Relaxed surfaces of CdAl2Te4 (I-4)

Miller indices refer to the conventional cell with roughly a = 6.1 Å, c = 12.1 Å. A slab's termination, or an adsorbate's site, needn't be the most stable one. Unless it was free, the lattice is the bulk crystal's, which may come from another functional.

A (100) slab (8 Al, 4 Cd and 16 Te atoms), relaxed in r2SCAN+rVV10:
28
Lattice="6.192 0 0 0 11.7841 0 0 0 27.0602" pbc="T T F"
Te 4.383 1.384 6.996
Te 1.597 4.484 7.276
Al 3.136 2.874 8.618
Cd 5.831 0.549 9.096
Al 0.4 5.413 9.261
Te 1.485 7.555 10.244
Te 4.678 4.205 10.417
Te 4.54 10.157 10.439
Te 1.686 1.68 10.56
Cd 3.102 5.951 11.979
Al 6.181 8.846 12.019
Al 3.082 11.742 11.951
Te 4.608 1.601 13.36
Te 1.4 4.28 13.536
Te 1.696 10.172 13.525
Te 4.68 7.493 13.701
Al 3.107 2.954 15.041
Cd 6.186 0.059 15.081
Al 0.014 5.85 15.109
Te 1.41 7.572 16.5
Te 4.748 4.265 16.621
Te 4.61 10.097 16.643
Te 1.611 1.663 16.816
Al 2.696 11.305 17.799
Cd 3.457 6.441 17.964
Al 6.151 8.766 18.442
Te 1.499 10.376 19.785
Te 4.905 7.276 20.064

A (102) slab (10 Al, 5 Cd and 20 Te atoms), relaxed in r2SCAN+rVV10 with the first 7 atoms held:
35
Lattice="6.192 0 0 0 17.0946 0 0 0 23.2563" pbc="T T F"
Te 1.696 3.66 11.458
Te 1.4 12.167 11.497
Al 3.096 5.88 11.587
Al 3.096 10.154 11.587
Cd 3.096 14.428 11.587
Te 1.52 16.776 11.594
Te 1.576 8.014 11.798
Te 1.767 12.501 6.737
Te 1.494 8.26 6.979
Te 1.177 4.038 7.076
Te 1.464 16.613 7.259
Al 2.608 10.309 7.803
Cd 2.736 2.026 7.906
Al 2.811 14.484 7.862
Al 0.047 3.93 9.349
Te 4.449 5.86 9.334
Cd 0.071 8.053 9.34
Te 4.896 14.357 9.352
Te 4.586 10.466 9.455
Al 6.174 16.666 9.459
Te 4.746 1.719 9.748
Te 4.584 1.388 13.529
Te 4.779 9.991 13.584
Cd 6.18 3.69 13.695
Te 4.683 6.064 13.719
Al 0.011 16.341 13.748
Al 0.041 12.219 13.817
Te 4.595 14.312 13.97
Al 2.684 1.385 15.209
Al 2.775 5.833 15.429
Cd 2.606 9.948 15.378
Te 1.482 16.395 15.887
Te 1.278 12.228 16.012
Te 1.622 3.576 16.095
Te 1.68 7.658 16.648
